Relaxed point defects in Mg2InSbN4 (Pmn21)

Each is one defect in a periodic cell, named by the atoms that it adds and removes. Nearby atoms may have rearranged, and its site needn't be the most stable one. Unless it was free, the lattice is the bulk crystal's, which may come from another functional.

One interstitial Li atom (In8LiMg16N32Sb8), relaxed in r2SCAN with the lattice free:
65
Lattice="6.8566 5.9497 5.5057 -6.8566 5.9497 5.5057 -6.8566 -5.9591 5.5158" pbc="T T T"
Mg -1.728 -0.996 2.749
Sb -3.431 1.928 2.77
In 0.012 1.981 2.754
N -3.431 -2.077 3.294
N -1.8 0.979 3.429
In -3.431 -1.954 5.472
Mg -5.138 1.009 5.529
Mg -1.724 1.009 5.529
In -3.431 3.98 5.469
Sb -0.003 4.004 5.457
In 3.426 3.962 5.501
N -6.856 -3.869 6.086
N -6.822 2.107 6.085
N -0.039 2.107 6.085
N -5.246 4.986 6.117
N -1.615 4.986 6.117
N -5.247 -0.975 6.165
N -1.614 -0.975 6.165
N 1.608 4.957 6.151
N 5.244 4.957 6.151
N -3.431 1.96 6.256
Mg -5.225 4.933 8.183
Mg -1.637 4.933 8.183
Sb -3.431 7.997 8.176
Mg -8.574 -1.001 8.254
Mg -5.138 -0.959 8.262
Mg -1.724 -0.959 8.262
In -6.856 2.004 8.269
Sb -3.431 2.025 8.257
In -0.005 2.004 8.269
Mg 1.723 4.954 8.254
In -0.017 7.93 8.26
N -10.287 -2.093 8.799
N -3.431 -2.034 8.828
N -8.671 0.985 8.89
N -5.035 1.03 8.927
N -1.826 1.03 8.927
N -3.431 3.966 8.882
N -4.979 6.918 8.933
N -1.882 6.918 8.933
N 1.795 6.929 8.935
N -6.845 -1.927 8.974
N -6.88 4.037 8.996
N 0.019 4.037 8.996
Li -3.431 5.849 9.665
Mg -12.008 1.009 10.99
Mg -8.567 1.009 10.99
Mg -5.164 0.975 11.026
Mg -1.697 0.975 11.026
Sb -6.858 3.999 10.996
Sb -0.003 3.999 10.996
Sb -0.002 9.953 10.963
In -3.431 3.82 11.136
Mg -5.226 6.998 11.085
Mg -1.636 6.998 11.085
N -6.862 2.081 11.591
N -5.217 4.972 11.64
N -1.644 4.972 11.64
N -10.287 1.945 11.708
N -3.431 7.849 11.717
N -3.431 1.819 11.792
Sb -3.431 7.907 13.728
Mg -5.144 4.948 13.76
N -5.047 6.935 14.396
N -6.873 4.022 14.48
